Relaxed structures: Al0.1875Ga0.8125N/Al0.25Ga0.75N on Al0.1875Ga0.8125N(10−10)

Each layer is strained to the substrate's lattice, and an alloy is one quasirandom cell.

Bulk Al0.25Ga0.75N, strained in its (10-10) plane (4 Al, 12 Ga and 16 N atoms), relaxed in r2SCAN+rVV10:
32
Lattice="10.284 0 0 0 6.334 0 0 -3.167 5.4683" pbc="T T T"
N 0.671 1.548 0.932
Ga 3.852 1.578 0.916
N 5.802 1.617 0.935
Ga 8.995 1.586 0.916
N 5.822 4.718 0.895
Ga 8.985 4.748 0.908
N 0.662 4.786 0.93
Ga 3.861 4.754 0.913
Al 1.287 -0.002 1.824
Ga 6.413 0 1.828
N 8.356 0 1.823
Ga 1.28 3.169 1.822
N 3.222 3.169 1.823
Al 6.418 3.169 1.822
N 8.314 3.167 1.817
N 3.192 -0.004 1.861
N 0.665 0.002 3.608
Al 3.849 0.002 3.64
Ga 8.996 0.007 3.647
N 5.832 3.133 3.627
N 0.639 3.164 3.649
Ga 3.873 3.164 3.646
Ga 8.973 3.16 3.645
N 5.746 0.036 3.664
N 3.249 -1.553 4.534
N 3.243 1.551 4.537
Ga 1.289 -1.582 4.554
Ga 6.412 -1.575 4.554
N 8.362 -1.578 4.556
Ga 1.291 1.581 4.556
Al 6.405 1.578 4.555
N 8.303 1.578 4.556

A superlattice of the two layers (14 Al, 50 Ga and 64 N atoms), relaxed in r2SCAN:
128
Lattice="10.284 0 0 0 6.334 0 0 0 21.9016" pbc="T T T"
Ga 3.83 1.592 0.924
N 5.777 1.582 0.909
Ga 9.017 1.586 0.921
Ga 3.842 4.74 0.918
Ga 9.004 4.746 0.909
N 5.797 4.752 0.858
N 0.697 1.589 0.966
N 0.685 4.744 0.962
Al 1.288 3.169 1.838
Ga 6.413 3.172 1.817
N 8.36 3.167 1.828
Al 1.276 6.331 1.826
N 3.166 6.33 1.815
Ga 6.424 6.328 1.807
N 8.371 6.333 1.822
N 3.185 3.17 1.878
N 0.674 0 3.617
N 0.666 3.167 3.619
N 5.735 3.17 3.642
Ga 3.843 6.333 3.643
N 5.791 6.331 3.64
Al 3.84 3.168 3.651
Ga 9.004 3.168 3.652
Ga 9.004 6.333 3.652
N 3.242 1.617 4.546
N 3.241 4.717 4.547
Ga 1.291 1.586 4.566
Ga 6.412 1.589 4.559
N 8.367 1.585 4.568
Ga 1.291 4.748 4.567
Ga 6.413 4.745 4.565
N 8.367 4.749 4.569
N 0.694 1.582 6.432
Ga 3.832 1.583 6.401
N 5.781 1.583 6.396
Ga 9.015 1.582 6.395
N 0.695 4.753 6.433
Ga 3.832 4.751 6.402
N 5.78 4.751 6.398
Ga 9.015 4.753 6.396
Al 1.289 0 7.302
N 3.185 0 7.348
Ga 6.414 0 7.319
N 8.36 0 7.304
Al 1.277 3.167 7.304
N 3.164 3.167 7.311
Ga 6.424 3.167 7.309
N 8.371 3.167 7.304
N 0.665 0 9.079
Al 3.839 0 9.125
N 5.733 0 9.146
Ga 9.004 0 9.129
N 0.673 3.168 9.095
Ga 3.842 3.167 9.135
N 5.789 3.168 9.139
Ga 9.002 3.168 9.135
N 3.241 1.543 10.03
Ga 1.288 1.576 10.035
N 8.364 1.581 10.045
Ga 1.288 4.759 10.036
N 3.242 4.791 10.032
N 8.364 4.754 10.047
Ga 6.412 1.58 10.059
Ga 6.411 4.755 10.066
N 0.669 1.544 11.886
Ga 3.85 1.571 11.878
N 5.803 1.62 11.907
Ga 8.994 1.584 11.877
N 5.804 4.717 11.919
N 0.669 4.791 11.887
Ga 3.85 4.764 11.881
Ga 8.994 4.751 11.88
Al 1.287 0.001 12.789
N 3.188 0.001 12.838
Ga 6.411 0.006 12.81
N 8.354 0.001 12.789
Ga 1.279 3.167 12.777
N 3.22 3.167 12.778
Al 6.418 3.164 12.801
N 8.314 3.167 12.779
N 0.663 0.003 14.572
Al 3.847 0.003 14.612
N 5.744 0.039 14.642
Ga 8.995 0.007 14.613
N 5.83 3.13 14.601
N 0.64 3.164 14.609
Ga 3.87 3.164 14.606
Ga 8.972 3.16 14.608
Ga 1.289 1.582 15.523
N 3.241 1.553 15.504
Al 6.403 1.578 15.528
N 8.302 1.579 15.522
Ga 1.288 4.752 15.52
N 3.247 4.781 15.499
Ga 6.41 4.757 15.522
N 8.361 4.755 15.521
Ga 3.859 1.587 17.348
N 5.821 1.55 17.331
Ga 8.985 1.582 17.342
N 0.662 1.619 17.368
N 0.671 4.715 17.37
Ga 3.849 4.746 17.351
N 5.801 4.784 17.369
Ga 8.995 4.752 17.351
Ga 1.278 0.002 18.265
N 3.22 0.002 18.262
Al 6.417 0.002 18.251
N 8.315 0 18.254
Al 1.286 3.165 18.262
N 3.191 3.164 18.294
Ga 6.412 3.166 18.259
N 8.355 3.167 18.258
N 0.662 3.169 20.045
N 5.832 6.299 20.049
Al 3.849 3.169 20.071
N 5.747 3.202 20.094
Ga 8.995 3.172 20.082
N 0.64 6.331 20.1
Ga 3.871 6.331 20.088
Ga 8.972 6.328 20.083
Ga 1.29 1.59 21.002
N 3.247 1.621 20.967
Ga 6.41 1.587 20.977
N 8.364 1.589 20.998
Ga 1.29 4.742 21.004
N 3.24 4.711 20.969
Al 6.404 4.746 20.974
N 8.305 4.743 20.995
